Relaxed structures from a DFT study of these cases:
- solid Ru(C9H11O)(C5H5) (C9H11O has SMILES CCCC([O-])=C1C=CC=C1); molecular crystal, 4 formula units per primitive cell, hypothetical packing copied from the Fe analogue
- gaseous Ru(C9H11O)(C5H5) (C9H11O has SMILES CCCC([O-])=C1C=CC=C1); 4 formula units per primitive cell, hypothetical packing copied from the Fe analogue

They can include metastable forms, forms that only their symmetry keeps from distorting, and reference structures, such as a clean host or a free molecule. Many lattices were held, and may come from another functional.

The crystal (Ru(C9H11O)(C5H5)), relaxed in rev-vdW-DF2 with the lattice free:
{"group": "P2_12_12_1", "cell": {"a": 5.58, "b": 10.027, "c": 20.697}, "sites": [["C", "4a", 0.0029, 0.6731, 0.3947], ["C", "4a", 0.0284, 0.7835, 0.931], ["C", "4a", 0.0337, 0.0902, 0.8174], ["C", "4a", 0.039, 0.6822, 0.8824], ["C", "4a", 0.0568, 0.93, 0.7365], ["C", "4a", 0.0909, 0.2116, 0.3841], ["C", "4a", 0.1291, 0.0189, 0.0168], ["C", "4a", 0.1761, 0.4207, 0.7342], ["C", "4a", 0.1774, 0.0324, 0.472], ["C", "4a", 0.1861, 0.035, 0.7684], ["C", "4a", 0.19, 0.5198, 0.684], ["C", "4a", 0.194, 0.1422, 0.0562], ["C", "4a", 0.2274, 0.3144, 0.3534], ["C", "4a", 0.2412, 0.15, 0.4326], ["H", "4a", 0.0276, 0.5894, 0.3607], ["H", "4a", 0.0362, 0.5363, 0.5116], ["H", "4a", 0.0375, 0.2634, 0.1335], ["H", "4a", 0.0805, 0.9354, 0.0494], ["H", "4a", 0.0813, 0.1699, 0.8507], ["H", "4a", 0.0938, 0.6841, 0.1263], ["H", "4a", 0.1052, 0.1145, 0.631], ["H", "4a", 0.1234, 0.8685, 0.6971], ["H", "4a", 0.1255, 0.3077, 0.5389], ["H", "4a", 0.1321, 0.8743, 0.5806], ["H", "4a", 0.1323, 0.9327, 0.2574], ["H", "4a", 0.1599, 0.4645, 0.1512], ["H", "4a", 0.1677, 0.379, 0.3144], ["H", "4a", 0.1761, 0.6887, 0.4193], ["H", "4a", 0.1824, 0.6491, 0.2473], ["H", "4a", 0.2195, 0.2288, 0.024], ["O", "4a", 0.0247, 0.4816, 0.0312], ["Ru", "4a", 0.0958, 0.879, 0.8386]]}

A free molecule (14 C, 16 H, 1 O and 1 Ru atoms), relaxed in rev-vdW-DF2:
32
pbc="F F F"
H 2.251 1.677 -3.327
H 3.458 2.911 -2.902
H 1.756 3.372 -3.129
H 0.003 2.646 -1.354
H 0.49 0.966 -1.559
H 2.847 1.574 -0.858
H 2.355 3.248 -0.66
H 1.138 -2.354 2.527
H -1.201 -3.717 2.308
H 1.86 -1.528 0.053
H -1.918 -3.736 -0.309
H -0.02 -2.391 -1.707
H -3.035 -0.634 2.833
H -3.79 -0.633 0.233
H -0.671 0.717 3.021
H -1.919 0.7 -1.193
O 1.182 1.988 1.375
C 0.409 1.637 0.48
C 2.42 2.588 -2.73
C 0.721 1.884 -0.988
C 2.153 2.338 -1.247
C 0.586 -2.536 1.609
C -0.652 -3.253 1.492
C 0.969 -2.103 0.297
C -1.032 -3.263 0.107
C -0.028 -2.551 -0.632
C -2.486 -0.178 2.013
C -2.886 -0.181 0.634
C -1.247 0.526 2.119
C -1.892 0.519 -0.122
C -0.869 0.967 0.799
Ru -0.953 -1.199 0.818

A free molecule (14 C, 16 H, 1 O and 1 Ru atoms), relaxed in rev-vdW-DF2:
32
pbc="F F F"
H -0.995 -1.12 2.728
H -1.161 -2.703 3.517
H -1.302 -2.583 1.749
H 2.37 -2.047 1.085
H 0.77 -2.039 0.34
H 1.257 -2.012 3.38
H 0.963 -3.487 2.441
H -2.303 2.374 0.406
H -2.043 3.061 -2.209
H -2.144 -0.323 0.581
H -1.73 0.782 -3.647
H -1.802 -1.313 -1.923
H 1.526 3.33 -1.826
H 1.874 1.051 -3.248
H 1.276 2.648 0.804
H 1.837 -1.035 -1.529
O 1.234 0.378 2.411
C 1.338 -0.211 1.332
C -0.764 -2.191 2.628
C 1.321 -1.732 1.247
C 0.744 -2.408 2.489
C -2.16 1.689 -0.426
C -2.019 2.051 -1.807
C -2.08 0.26 -0.335
C -1.853 0.845 -2.569
C -1.89 -0.262 -1.657
C 1.555 2.323 -1.416
C 1.737 1.115 -2.171
C 1.421 1.974 -0.037
C 1.709 0.011 -1.262
C 1.519 0.539 0.073
Ru -0.203 1.036 -1.152
